Relaxed structures from a DFT study of these cases:
- a 2-atom Fe cluster on monolayer MoS2
- a single Fe adatom on monolayer MoS2
- a 3-atom Fe cluster on monolayer MoS2
- a 4-atom Fe cluster on monolayer MoS2
- a 5-atom Fe cluster on monolayer MoS2
- a 6-atom Fe cluster on monolayer MoS2

They can include metastable forms and reference structures, such as a clean host or a free molecule. Learned potentials proposed many of the starting structures, and made any amorphous part.

A slab (FeMo16S32, net moment 2 μB), relaxed in r2SCAN+rVV10:
49
Lattice="12.6896 0 0 6.3448 10.9895 0 0 0 21.6" pbc="T T F"
S 1.583 0.917 1.986
S 4.759 0.923 1.983
S 7.931 0.923 1.984
S 11.106 0.917 1.986
S 3.171 3.663 1.995
S 6.345 3.682 2.035
S 9.518 3.663 1.995
S 12.69 3.66 1.986
S 4.775 6.401 2.035
S 7.915 6.401 2.035
S 11.097 6.407 1.984
S 14.282 6.407 1.983
S 6.345 9.159 1.995
S 9.511 9.154 1.984
S 12.69 9.158 1.981
S 15.868 9.155 1.984
Mo 3.174 -0.001 3.537
Mo 6.345 0.001 3.537
Mo 9.516 -0.001 3.537
Mo 12.69 0.003 3.548
Mo 11.106 2.746 3.548
Mo 14.273 2.746 3.547
Mo 12.69 5.496 3.536
Mo 11.103 8.242 3.538
Mo 14.276 8.242 3.537
Mo 4.74 2.742 3.553
Mo 7.949 2.742 3.554
Mo 6.345 5.495 3.587
Mo 9.531 5.482 3.553
Mo 15.848 5.482 3.553
Mo 7.927 8.261 3.553
Mo 17.453 8.261 3.553
S 1.589 0.915 5.098
S 4.753 0.901 5.096
S 7.936 0.901 5.096
S 11.101 0.915 5.098
S 3.161 3.657 5.112
S 9.529 3.657 5.112
S 12.69 3.666 5.098
S 11.119 6.413 5.096
S 14.26 6.413 5.096
S 6.345 9.171 5.112
S 9.527 9.17 5.096
S 12.69 9.158 5.091
S 15.852 9.17 5.096
S 6.345 3.546 5.219
S 4.657 6.469 5.219
S 8.033 6.469 5.219
Fe 6.345 5.495 6.113

A slab (FeMo16S32, net moment 2 μB), relaxed in PBEsol:
49
Lattice="12.5632 0 0 6.2816 10.8801 0 0 0 21.3849" pbc="T T F"
S 1.567 0.909 1.95
S 4.713 0.912 1.947
S 7.85 0.912 1.947
S 10.996 0.909 1.95
S 12.563 3.623 1.95
S 10.987 6.346 1.947
S 14.139 6.346 1.947
S 9.419 9.062 1.947
S 12.563 9.067 1.948
S 15.707 9.062 1.947
S 3.138 3.625 1.954
S 9.426 3.625 1.954
S 6.282 3.651 1.992
S 4.732 6.334 1.992
S 7.831 6.334 1.992
S 6.282 9.07 1.954
Mo 0 0.002 3.514
Mo 3.141 0 3.502
Mo 6.282 0.002 3.506
Mo 9.422 0 3.502
Mo 1.569 2.719 3.514
Mo 4.692 2.721 3.515
Mo 7.871 2.721 3.515
Mo 10.994 2.719 3.514
Mo 3.132 5.423 3.515
Mo 9.431 5.423 3.515
Mo 12.563 5.44 3.502
Mo 4.722 8.176 3.515
Mo 7.841 8.176 3.515
Mo 10.991 8.159 3.506
Mo 14.135 8.159 3.506
Mo 6.282 5.44 3.555
S 1.573 0.905 5.067
S 4.705 0.898 5.064
S 7.858 0.898 5.064
S 10.99 0.905 5.067
S 3.135 3.623 5.082
S 9.428 3.623 5.082
S 12.563 3.63 5.067
S 11.004 6.346 5.064
S 14.123 6.346 5.064
S 6.282 9.073 5.082
S 9.427 9.077 5.064
S 12.563 9.067 5.061
S 15.699 9.077 5.064
S 6.282 3.519 5.181
S 4.618 6.401 5.181
S 7.945 6.401 5.181
Fe 6.282 5.44 6.054

A slab (FeMo16S32, net moment 2 μB), relaxed in rev-vdW-DF2:
49
Lattice="12.6803 0 0 6.3402 10.9815 0 0 0 21.5842" pbc="T T F"
S 1.582 0.917 1.972
S 4.757 0.921 1.97
S 7.924 0.921 1.97
S 11.098 0.917 1.972
S 3.168 3.659 1.978
S 6.34 3.683 2.019
S 9.512 3.659 1.978
S 12.68 3.657 1.972
S 4.775 6.395 2.019
S 7.906 6.395 2.019
S 11.09 6.405 1.97
S 14.271 6.405 1.97
S 9.506 9.147 1.97
S 15.855 9.147 1.97
S 6.34 9.154 1.978
S 12.68 9.151 1.969
Mo 3.171 0 3.534
Mo 6.34 0.002 3.537
Mo 9.51 0 3.534
Mo 12.68 0.002 3.545
Mo 4.736 2.744 3.549
Mo 7.945 2.744 3.549
Mo 11.097 2.744 3.545
Mo 14.263 2.744 3.545
Mo 3.16 5.474 3.549
Mo 9.521 5.474 3.549
Mo 12.68 5.491 3.534
Mo 11.094 8.235 3.537
Mo 14.267 8.235 3.537
Mo 4.764 8.253 3.549
Mo 7.916 8.253 3.549
Mo 6.34 5.491 3.588
S 1.587 0.914 5.108
S 4.749 0.904 5.106
S 7.932 0.904 5.106
S 11.093 0.914 5.108
S 3.162 3.656 5.122
S 9.518 3.656 5.122
S 12.68 3.663 5.108
S 11.109 6.406 5.106
S 14.252 6.406 5.106
S 6.34 9.161 5.122
S 9.517 9.163 5.106
S 12.68 9.151 5.102
S 15.844 9.163 5.106
S 6.34 3.548 5.228
S 4.657 6.463 5.228
S 8.023 6.462 5.228
Fe 6.34 5.491 6.111

A slab (Fe2Mo16S32, net moment 4 μB), relaxed in r2SCAN+rVV10:
50
Lattice="12.6896 0 0 6.3448 10.9895 0 0 0 21.6" pbc="T T F"
S 1.592 0.912 2.012
S 4.782 0.933 1.963
S 7.947 0.921 1.973
S 11.117 0.914 2.017
S 3.153 3.657 2.025
S 6.328 3.673 1.993
S 9.509 3.669 1.976
S 12.699 3.652 2.018
S 4.746 6.418 2.006
S 7.915 6.42 1.993
S 11.106 6.394 1.975
S 14.283 6.407 1.993
S 9.513 9.129 1.964
S 6.34 9.178 2.026
S 12.703 9.15 1.967
S 15.868 9.153 1.993
Mo 7.925 2.753 3.536
Mo 11.081 2.76 3.547
Mo 9.509 5.498 3.537
Mo 12.697 5.51 3.55
Mo 11.112 8.232 3.52
Mo 14.276 8.242 3.546
Mo 9.572 10.958 3.514
Mo 12.703 10.988 3.52
Mo 15.852 10.976 3.548
Mo 12.7 0.024 3.558
Mo 4.759 2.737 3.556
Mo 14.261 2.726 3.558
Mo 6.335 5.5 3.554
Mo 15.846 5.507 3.564
Mo 7.94 8.248 3.557
Mo 17.43 8.251 3.564
S 4.796 0.898 5.086
S 7.92 0.916 5.089
S 6.345 3.662 5.101
S 9.488 3.679 5.096
S 4.753 6.414 5.115
S 7.931 6.411 5.102
S 11.097 6.421 5.089
S 14.266 6.423 5.115
S 9.551 9.134 5.086
S 12.687 9.16 5.081
S 15.847 9.161 5.115
S 1.803 0.792 5.239
S 11.002 0.975 5.199
S 3.162 3.664 5.16
S 12.586 3.721 5.202
S 6.34 9.167 5.16
Fe 12.741 0.267 6.215
Fe 14.068 2.57 6.215

A slab (Fe2Mo16S32, net moment 6 μB), relaxed in r2SCAN+rVV10:
50
Lattice="12.6896 0 0 6.3448 10.9895 0 0 0 21.6" pbc="T T F"
S 1.587 0.943 2.039
S 4.754 0.922 2.004
S 7.927 0.918 1.988
S 11.101 0.921 1.993
S 3.147 3.644 2.04
S 12.718 3.642 2.04
S 6.333 3.655 1.996
S 9.53 3.656 1.995
S 4.756 6.405 1.977
S 7.933 6.406 1.984
S 11.11 6.405 1.986
S 14.274 6.417 1.979
S 6.346 9.166 1.979
S 9.518 9.17 1.989
S 12.688 9.167 1.984
S 15.858 9.165 1.977
Mo 9.512 0 3.543
Mo 7.932 2.748 3.545
Mo 6.343 5.495 3.541
Mo 9.521 5.493 3.543
Mo 12.708 5.513 3.545
Mo 15.849 5.52 3.539
Mo 7.931 8.242 3.538
Mo 11.105 8.242 3.538
Mo 14.274 8.249 3.538
Mo 17.446 8.243 3.528
Mo 19.011 10.983 3.549
Mo 6.346 0.002 3.55
Mo 1.589 2.743 3.629
Mo 4.763 2.737 3.571
Mo 11.101 2.73 3.564
Mo 9.532 10.985 3.563
S 4.771 0.906 5.125
S 7.932 0.916 5.103
S 11.087 0.901 5.118
S 6.36 3.67 5.107
S 9.509 3.666 5.106
S 4.762 6.425 5.09
S 7.931 6.411 5.093
S 11.104 6.417 5.095
S 14.278 6.433 5.108
S 6.334 9.138 5.092
S 9.523 9.137 5.1
S 12.691 9.157 5.096
S 15.862 9.157 5.091
S 1.572 0.79 5.186
S 3.24 3.736 5.187
S 12.642 3.708 5.188
Fe 1.596 2.74 6.299
Fe 14.278 2.798 8.491

A slab (Fe2Mo16S32, net moment 8 μB), relaxed in r2SCAN+rVV10:
50
Lattice="12.6896 0 0 6.3448 10.9895 0 0 0 21.6" pbc="T T F"
S 1.585 0.932 1.938
S 4.765 0.926 1.944
S 4.747 6.395 1.93
S 7.932 6.38 1.923
S 11.108 6.382 1.931
S 6.38 9.17 1.895
S 9.524 9.157 1.901
S 12.673 9.162 1.933
S 7.939 0.893 1.98
S 11.089 0.902 1.968
S 6.357 3.65 1.957
S 9.517 3.625 1.965
S 3.17 3.688 1.961
S 12.678 3.659 1.964
S 14.283 6.43 1.961
S 15.859 9.157 1.999
Mo 4.832 8.27 3.444
Mo 7.931 2.736 3.53
Mo 11.103 2.733 3.53
Mo 4.755 2.755 3.507
Mo 14.278 2.755 3.508
Mo 6.341 5.496 3.494
Mo 9.517 5.476 3.493
Mo 12.692 5.501 3.507
Mo 15.863 5.522 3.521
Mo 7.953 8.229 3.454
Mo 11.078 8.224 3.467
Mo 14.224 8.301 3.504
Mo 6.362 10.981 3.489
Mo 9.517 10.988 3.481
Mo 12.665 10.979 3.51
Mo 15.876 10.958 3.543
S 1.598 0.915 5.045
S 7.937 6.407 5.033
S 11.09 6.401 5.044
S 4.756 6.475 5.042
S 9.508 9.148 5.022
S 4.736 0.922 5.053
S 7.916 0.883 5.111
S 11.131 0.869 5.11
S 3.171 3.679 5.065
S 6.334 3.676 5.065
S 9.517 3.666 5.071
S 12.699 3.671 5.07
S 14.282 6.471 5.061
S 6.432 9.153 5.066
S 12.561 9.155 5.099
Fe 16.937 9.506 5.684
Fe 14.647 9.612 5.846
S 15.874 9.175 7.572

A slab (Fe2Mo16S32, net moment 4 μB), relaxed in PBEsol:
50
Lattice="12.5632 0 0 6.2816 10.8801 0 0 0 21.3849" pbc="T T F"
S 1.582 0.9 1.947
S 4.742 0.93 1.928
S 7.867 0.913 1.944
S 9.402 3.638 1.938
S 10.996 6.332 1.944
S 9.418 9.028 1.929
S 12.582 9.055 1.944
S 10.991 0.914 1.957
S 3.135 3.634 1.98
S 6.263 3.642 1.966
S 12.556 3.624 1.957
S 14.145 6.346 1.967
S 4.698 6.354 1.987
S 7.829 6.356 1.966
S 6.273 9.068 1.98
S 15.71 9.057 1.967
Mo 6.295 -0.001 3.493
Mo 12.562 0.02 3.488
Mo 4.705 2.714 3.529
Mo 7.843 2.726 3.508
Mo 10.969 2.734 3.504
Mo 14.116 2.711 3.488
Mo 6.271 5.446 3.534
Mo 9.413 5.445 3.506
Mo 12.571 5.445 3.514
Mo 15.687 5.444 3.542
Mo 11 8.149 3.494
Mo 7.855 8.168 3.53
Mo 14.136 8.159 3.528
Mo 17.263 8.173 3.542
Mo 9.478 10.848 3.471
Mo 15.704 10.871 3.514
S 1.76 0.797 5.12
S 4.738 0.889 5.058
S 7.848 0.908 5.062
S 10.944 0.964 5.134
S 3.104 3.598 5.135
S 6.279 3.623 5.081
S 9.398 3.642 5.064
S 12.489 3.641 5.133
S 10.989 6.348 5.062
S 14.12 6.348 5.095
S 4.704 6.351 5.098
S 7.855 6.35 5.08
S 6.288 9.113 5.135
S 9.45 9.052 5.058
S 12.557 9.071 5.061
S 15.697 9.078 5.095
Fe 12.648 0.273 6.151
Fe 13.94 2.51 6.151

A slab (Fe2Mo16S32, net moment 4 μB), relaxed in rev-vdW-DF2:
50
Lattice="12.6803 0 0 6.3402 10.9815 0 0 0 21.5842" pbc="T T F"
S 1.594 0.91 1.981
S 4.783 0.935 1.951
S 7.939 0.921 1.966
S 11.098 0.92 1.987
S 3.161 3.665 2.005
S 6.324 3.673 1.987
S 9.493 3.67 1.963
S 12.677 3.655 1.987
S 4.743 6.413 2.004
S 7.906 6.413 1.987
S 11.097 6.391 1.966
S 14.275 6.404 1.986
S 9.507 9.117 1.951
S 12.695 9.143 1.963
S 15.857 9.143 1.986
S 6.332 9.157 2.005
Mo 6.353 -0.001 3.525
Mo 12.679 0.018 3.532
Mo 14.249 2.737 3.532
Mo 7.917 2.751 3.54
Mo 11.072 2.759 3.54
Mo 9.501 5.495 3.54
Mo 12.688 5.498 3.545
Mo 11.103 8.225 3.525
Mo 9.566 10.949 3.508
Mo 15.847 10.972 3.545
Mo 4.751 2.738 3.559
Mo 6.33 5.496 3.562
Mo 15.834 5.496 3.57
Mo 7.929 8.243 3.559
Mo 14.267 8.235 3.553
Mo 17.422 8.247 3.57
S 4.785 0.899 5.099
S 7.92 0.916 5.104
S 6.337 3.658 5.12
S 9.485 3.675 5.107
S 4.748 6.41 5.135
S 7.926 6.41 5.12
S 11.092 6.41 5.104
S 14.254 6.411 5.132
S 9.539 9.133 5.099
S 12.677 9.154 5.1
S 15.84 9.159 5.132
S 1.775 0.805 5.178
S 11.033 0.972 5.186
S 3.143 3.641 5.176
S 12.6 3.686 5.186
S 6.344 9.185 5.175
Fe 12.758 0.284 6.222
Fe 14.059 2.536 6.223

A slab (Fe2Mo16S32, net moment 6 μB), relaxed in PBEsol:
50
Lattice="12.5632 0 0 6.2816 10.8801 0 0 0 21.3849" pbc="T T F"
S 7.854 0.902 1.947
S 6.274 3.626 1.948
S 9.422 3.625 1.94
S 7.848 6.35 1.949
S 10.995 6.347 1.94
S 9.419 9.074 1.948
S 12.568 9.068 1.947
S 1.568 0.935 1.998
S 4.713 0.905 1.951
S 10.997 0.898 1.955
S 3.115 3.614 1.998
S 12.589 3.612 1.99
S 4.705 6.342 1.958
S 14.143 6.347 1.955
S 6.282 9.074 1.958
S 15.705 9.066 1.952
Mo 3.159 0 3.512
Mo 12.551 0 3.532
Mo 4.72 2.704 3.511
Mo 7.851 2.72 3.501
Mo 10.977 2.706 3.506
Mo 6.281 5.438 3.511
Mo 9.424 5.439 3.5
Mo 12.567 5.46 3.507
Mo 15.699 5.45 3.532
Mo 4.711 8.16 3.512
Mo 7.853 8.162 3.511
Mo 10.993 8.161 3.5
Mo 14.135 8.162 3.512
Mo 12.566 10.878 3.51
Mo 15.703 10.878 3.512
Mo 1.572 2.719 3.576
S 4.722 0.901 5.08
S 7.851 0.908 5.065
S 10.98 0.908 5.084
S 6.292 3.623 5.066
S 9.41 3.629 5.063
S 12.479 3.675 5.124
S 7.857 6.343 5.063
S 4.722 6.356 5.075
S 10.984 6.357 5.064
S 14.127 6.356 5.085
S 6.278 9.053 5.075
S 9.431 9.06 5.066
S 12.561 9.067 5.065
S 15.702 9.068 5.071
S 1.57 0.813 5.166
S 3.223 3.675 5.167
Fe 1.603 2.704 6.208
Fe 12.681 3.592 7.405

A slab (Fe2Mo16S32, net moment 6 μB), relaxed in rev-vdW-DF2:
50
Lattice="12.6803 0 0 6.3402 10.9815 0 0 0 21.5842" pbc="T T F"
S 1.584 0.944 2.024
S 4.758 0.914 1.973
S 7.927 0.911 1.969
S 11.099 0.908 1.978
S 3.145 3.648 2.025
S 12.703 3.647 2.015
S 6.333 3.659 1.97
S 9.511 3.659 1.966
S 4.748 6.401 1.979
S 7.923 6.407 1.973
S 11.096 6.406 1.966
S 14.274 6.406 1.979
S 6.341 9.16 1.979
S 9.508 9.158 1.97
S 12.684 9.151 1.97
S 15.851 9.151 1.973
Mo 3.19 -0.001 3.544
Mo 4.766 2.729 3.544
Mo 7.924 2.745 3.533
Mo 11.08 2.731 3.54
Mo 6.339 5.489 3.542
Mo 9.512 5.49 3.535
Mo 12.685 5.511 3.541
Mo 4.755 8.236 3.542
Mo 7.926 8.238 3.542
Mo 11.095 8.238 3.534
Mo 14.266 8.239 3.544
Mo 12.684 10.979 3.541
Mo 15.849 10.979 3.544
Mo 14.263 2.746 3.611
Mo 15.845 5.503 3.565
Mo 19.007 10.98 3.564
S 4.768 0.907 5.121
S 7.924 0.916 5.106
S 11.082 0.915 5.125
S 6.351 3.658 5.108
S 9.496 3.661 5.106
S 4.767 6.418 5.115
S 7.928 6.404 5.105
S 11.088 6.417 5.107
S 14.259 6.418 5.126
S 6.336 9.136 5.115
S 9.518 9.143 5.108
S 12.679 9.152 5.107
S 15.849 9.152 5.111
S 1.583 0.816 5.21
S 3.257 3.712 5.211
S 12.598 3.708 5.173
Fe 1.616 2.727 6.267
Fe 12.794 3.592 7.506

A slab (Fe3Mo16S32, net moment 8 μB), relaxed in r2SCAN+rVV10:
51
Lattice="12.6896 0 0 6.3448 10.9895 0 0 0 21.6" pbc="T T F"
S 1.591 0.911 1.994
S 4.758 0.92 1.992
S 7.927 0.911 1.994
S 11.103 0.911 1.995
S 3.172 3.666 1.991
S 6.345 3.666 1.991
S 9.517 3.656 1.981
S 12.69 3.656 1.98
S 4.759 6.413 1.993
S 7.922 6.42 1.99
S 11.104 6.438 2.024
S 14.287 6.42 1.99
S 6.35 9.158 1.998
S 9.532 9.153 2.024
S 12.676 9.153 2.024
S 15.857 9.158 1.998
Mo 1.585 2.748 3.543
Mo 7.931 2.747 3.544
Mo 11.103 2.748 3.543
Mo 4.758 2.752 3.549
Mo 3.175 5.495 3.55
Mo 6.342 5.496 3.55
Mo 9.493 5.484 3.534
Mo 12.714 5.483 3.533
Mo 4.758 8.242 3.549
Mo 0.002 0 3.552
Mo 3.185 0.015 3.55
Mo 6.331 0.014 3.55
Mo 9.514 -0.001 3.552
Mo 7.928 8.229 3.56
Mo 14.278 8.229 3.56
Mo 11.103 8.257 3.588
S 1.586 0.925 5.102
S 4.758 0.93 5.118
S 7.93 0.924 5.102
S 11.103 0.919 5.101
S 3.173 3.663 5.101
S 6.345 3.664 5.101
S 9.515 3.66 5.099
S 12.693 3.659 5.1
S 4.759 6.409 5.105
S 7.931 6.4 5.112
S 14.277 6.399 5.112
S 6.338 9.159 5.106
S 15.87 9.158 5.106
S 11.106 6.32 5.156
S 9.463 9.191 5.186
S 12.744 9.19 5.186
Fe 11.102 8.238 6.253
Fe 11.101 6.262 7.387
Fe 11.079 8.317 8.423

A slab (Fe3Mo16S32, net moment 8 μB), relaxed in r2SCAN+rVV10:
51
Lattice="12.6896 0 0 6.3448 10.9895 0 0 0 21.6" pbc="T T F"
S 1.577 0.92 1.982
S 4.768 0.92 1.981
S 7.95 0.943 1.972
S 11.086 0.942 1.972
S 3.172 3.672 1.994
S 6.355 3.67 2.021
S 9.517 3.671 2.029
S 12.679 3.67 2.021
S 4.783 6.41 1.981
S 7.935 6.408 2.03
S 11.099 6.407 2.03
S 14.251 6.409 1.98
S 6.358 9.133 1.976
S 9.517 9.138 2.012
S 12.677 9.132 1.975
S 15.862 9.158 1.972
Mo 9.517 0.003 3.529
Mo 4.764 2.75 3.545
Mo 14.271 2.751 3.546
Mo 15.862 5.529 3.516
Mo 4.76 8.242 3.532
Mo 14.275 8.242 3.532
Mo 9.518 10.979 3.51
Mo 12.726 10.974 3.505
Mo 18.998 10.974 3.506
Mo 7.934 2.741 3.576
Mo 11.101 2.741 3.575
Mo 6.34 5.499 3.579
Mo 9.517 5.496 3.592
Mo 12.694 5.498 3.578
Mo 7.927 8.242 3.578
Mo 11.107 8.241 3.577
S 1.512 0.864 5.11
S 4.835 0.864 5.108
S 7.941 0.892 5.1
S 11.093 0.893 5.1
S 3.173 3.749 5.127
S 9.517 3.654 5.136
S 4.745 6.433 5.104
S 7.924 6.415 5.14
S 11.11 6.415 5.14
S 14.289 6.433 5.104
S 6.321 9.164 5.098
S 12.713 9.164 5.097
S 15.862 9.16 5.081
S 6.332 3.652 5.162
S 12.701 3.653 5.161
S 9.518 9.179 5.185
Fe 3.176 0.296 6.417
Fe 1.982 2.471 6.549
Fe 4.377 2.475 6.538

A slab (Fe3Mo16S32, net moment 8 μB), relaxed in r2SCAN+rVV10:
51
Lattice="12.6896 0 0 6.3448 10.9895 0 0 0 21.6" pbc="T T F"
S 1.576 0.911 2.025
S 4.751 0.877 1.956
S 7.947 0.906 1.973
S 11.117 0.901 2.001
S 3.162 3.669 2.001
S 6.374 3.689 1.956
S 9.527 3.672 1.975
S 12.689 3.67 2.006
S 4.757 6.421 2.025
S 7.917 6.425 2.008
S 11.093 6.417 1.987
S 14.269 6.409 2.006
S 12.687 9.145 1.975
S 6.331 9.166 2.036
S 9.498 9.163 2.008
S 15.881 9.153 2.001
Mo 4.813 2.716 3.486
Mo 7.941 2.749 3.521
Mo 11.09 2.739 3.538
Mo 9.511 5.498 3.546
Mo 11.097 8.246 3.547
Mo 14.277 8.258 3.539
Mo 12.694 10.98 3.521
Mo 3.179 0.005 3.564
Mo 12.682 0.012 3.588
Mo 14.265 2.74 3.551
Mo 6.343 5.486 3.564
Mo 12.671 5.506 3.558
Mo 15.862 5.508 3.552
Mo 7.924 8.246 3.575
Mo 17.434 8.242 3.588
Mo 15.866 10.987 3.552
S 4.791 0.912 5.083
S 7.926 0.919 5.081
S 11.084 0.928 5.123
S 3.325 3.575 5.122
S 6.365 3.637 5.083
S 9.507 3.659 5.093
S 12.63 3.7 5.149
S 7.931 6.402 5.115
S 11.079 6.425 5.104
S 14.214 6.444 5.149
S 6.339 9.161 5.137
S 9.524 9.162 5.115
S 12.688 9.169 5.093
S 15.842 9.169 5.123
S 1.602 0.933 5.178
S 4.751 6.388 5.178
Fe 14.364 3.1 6.389
Fe 15.597 5.239 6.39
Fe 14.75 4.302 8.345

A slab (Fe3Mo16S32, net moment 10 μB), relaxed in r2SCAN+rVV10:
51
Lattice="12.6896 0 0 6.3448 10.9895 0 0 0 21.6" pbc="T T F"
S 1.6 0.924 1.948
S 4.75 0.924 1.943
S 7.926 0.925 1.928
S 11.112 0.911 1.924
S 9.511 3.635 1.914
S 6.33 3.659 1.938
S 4.737 6.396 1.942
S 7.913 6.413 1.926
S 6.354 9.154 1.931
S 9.527 9.151 1.944
S 12.711 9.178 1.925
S 15.869 9.156 1.923
S 3.16 3.669 1.956
S 12.685 3.683 1.959
S 11.101 6.413 1.98
S 14.249 6.408 1.961
Mo 9.501 5.448 3.444
Mo 6.345 0.02 3.488
Mo 9.521 0.001 3.479
Mo 7.922 2.749 3.489
Mo 11.09 2.737 3.485
Mo 1.591 2.753 3.512
Mo 4.751 2.75 3.508
Mo 6.331 5.482 3.489
Mo 12.655 5.516 3.524
Mo 15.845 5.489 3.516
Mo 4.762 8.241 3.486
Mo 7.934 8.235 3.49
Mo 11.164 8.259 3.471
Mo 14.282 8.263 3.491
Mo 6.35 10.986 3.489
Mo 9.531 10.988 3.503
S 7.939 0.922 5.041
S 11.104 0.9 5.037
S 4.755 6.414 5.05
S 7.935 6.414 5.043
S 6.344 9.158 5.039
S 15.884 9.169 5.038
S 1.589 0.904 5.054
S 4.761 0.919 5.059
S 9.541 3.647 5.069
S 12.654 3.64 5.077
S 3.169 3.664 5.073
S 6.34 3.662 5.054
S 14.251 6.456 5.087
S 9.539 9.109 5.056
S 12.751 9.188 5.081
Fe 9.962 5.783 6.04
Fe 11.22 7.774 6.102
Fe 12.31 5.669 6.168
S 11.091 6.413 7.897

A slab (Fe3Mo16S32, net moment 8 μB), relaxed in PBEsol:
51
Lattice="12.5632 0 0 6.2816 10.8801 0 0 0 21.3849" pbc="T T F"
S 1.567 0.916 1.933
S 4.713 0.916 1.933
S 7.871 0.937 1.935
S 10.974 0.938 1.936
S 3.14 3.64 1.948
S 4.745 6.349 1.942
S 14.1 6.349 1.942
S 6.301 9.041 1.938
S 12.544 9.04 1.938
S 15.704 9.07 1.935
S 6.298 3.638 1.984
S 9.423 3.633 2
S 12.547 3.637 1.985
S 7.856 6.335 2.001
S 10.988 6.336 2.001
S 9.423 9.024 1.964
Mo 9.422 0.005 3.496
Mo 4.718 2.727 3.502
Mo 7.851 2.712 3.546
Mo 10.994 2.712 3.547
Mo 14.127 2.726 3.503
Mo 15.704 5.484 3.477
Mo 4.715 8.163 3.496
Mo 7.855 8.157 3.546
Mo 10.991 8.157 3.547
Mo 14.13 8.163 3.496
Mo 9.422 10.849 3.46
Mo 12.592 10.87 3.467
Mo 18.816 10.87 3.468
Mo 6.276 5.44 3.554
Mo 9.422 5.436 3.567
Mo 12.569 5.44 3.553
S 15.704 9.07 5.047
S 1.513 0.847 5.05
S 4.769 0.847 5.051
S 7.857 0.881 5.07
S 10.987 0.88 5.071
S 6.262 3.609 5.147
S 9.422 3.611 5.112
S 12.583 3.61 5.146
S 3.141 3.727 5.06
S 4.695 6.376 5.074
S 7.844 6.351 5.115
S 11.001 6.351 5.115
S 14.149 6.376 5.074
S 6.262 9.078 5.065
S 12.584 9.078 5.065
S 9.422 9.092 5.156
Fe 3.142 0.24 6.273
Fe 1.963 2.474 6.393
Fe 4.331 2.48 6.386

A slab (Fe3Mo16S32, net moment 8 μB), relaxed in rev-vdW-DF2:
51
Lattice="12.6803 0 0 6.3402 10.9815 0 0 0 21.5842" pbc="T T F"
S 1.582 0.925 1.965
S 4.757 0.925 1.964
S 7.942 0.943 1.957
S 11.079 0.943 1.957
S 3.17 3.671 1.982
S 6.351 3.668 2.007
S 9.51 3.667 2.016
S 12.67 3.668 2.007
S 4.782 6.407 1.966
S 7.929 6.399 2.018
S 11.091 6.398 2.018
S 14.239 6.407 1.966
S 6.356 9.127 1.961
S 9.51 9.118 1.99
S 12.665 9.127 1.96
S 15.851 9.152 1.958
Mo 9.51 0.004 3.526
Mo 4.763 2.752 3.545
Mo 14.258 2.752 3.546
Mo 15.85 5.531 3.516
Mo 4.758 8.238 3.529
Mo 14.263 8.238 3.529
Mo 9.51 10.954 3.502
Mo 12.711 10.97 3.501
Mo 18.99 10.97 3.502
Mo 7.926 2.738 3.575
Mo 11.094 2.738 3.574
Mo 6.335 5.493 3.579
Mo 9.51 5.489 3.592
Mo 12.685 5.493 3.579
Mo 7.927 8.233 3.576
Mo 11.094 8.234 3.576
S 1.525 0.856 5.103
S 4.816 0.856 5.103
S 7.933 0.89 5.11
S 11.087 0.891 5.11
S 9.51 3.648 5.148
S 3.17 3.754 5.123
S 4.743 6.433 5.116
S 14.277 6.433 5.116
S 6.319 9.16 5.107
S 12.701 9.16 5.106
S 15.85 9.155 5.089
S 6.331 3.651 5.18
S 12.689 3.651 5.179
S 7.918 6.409 5.152
S 11.102 6.41 5.152
S 9.511 9.168 5.2
Fe 3.172 0.255 6.366
Fe 1.991 2.479 6.505
Fe 4.363 2.484 6.497

A slab (Fe3Mo16S32, net moment 8 μB), relaxed in PBEsol:
51
Lattice="12.5632 0 0 6.2816 10.8801 0 0 0 21.3849" pbc="T T F"
S 4.705 0.868 1.921
S 7.866 0.898 1.935
S 9.437 3.632 1.939
S 6.312 3.652 1.921
S 10.98 6.354 1.942
S 12.565 9.051 1.939
S 1.559 0.914 1.99
S 11.004 0.898 1.962
S 3.136 3.63 1.954
S 12.57 3.628 1.966
S 14.136 6.34 1.966
S 4.699 6.353 1.99
S 7.833 6.36 1.968
S 6.268 9.075 1.988
S 9.402 9.076 1.968
S 15.717 9.061 1.962
Mo 3.147 0.012 3.529
Mo 9.424 -0.001 3.514
Mo 12.549 0.011 3.545
Mo 4.763 2.69 3.454
Mo 7.864 2.719 3.488
Mo 10.988 2.711 3.51
Mo 14.132 2.733 3.518
Mo 6.274 5.429 3.529
Mo 9.416 5.443 3.506
Mo 12.549 5.448 3.51
Mo 15.692 5.435 3.518
Mo 7.842 8.166 3.536
Mo 10.988 8.164 3.506
Mo 14.139 8.169 3.51
Mo 17.258 8.167 3.545
Mo 12.57 10.87 3.488
S 4.744 0.903 5.055
S 7.849 0.908 5.052
S 10.974 0.917 5.09
S 3.29 3.54 5.081
S 6.301 3.6 5.055
S 9.415 3.624 5.061
S 12.506 3.673 5.132
S 7.853 6.338 5.078
S 10.97 6.36 5.064
S 14.065 6.373 5.132
S 6.275 9.071 5.1
S 9.43 9.07 5.078
S 12.562 9.074 5.061
S 15.686 9.078 5.09
S 1.575 0.913 5.158
S 4.708 6.339 5.158
Fe 14.219 2.929 6.217
Fe 15.566 5.261 6.217
Fe 3.084 3.659 7.767
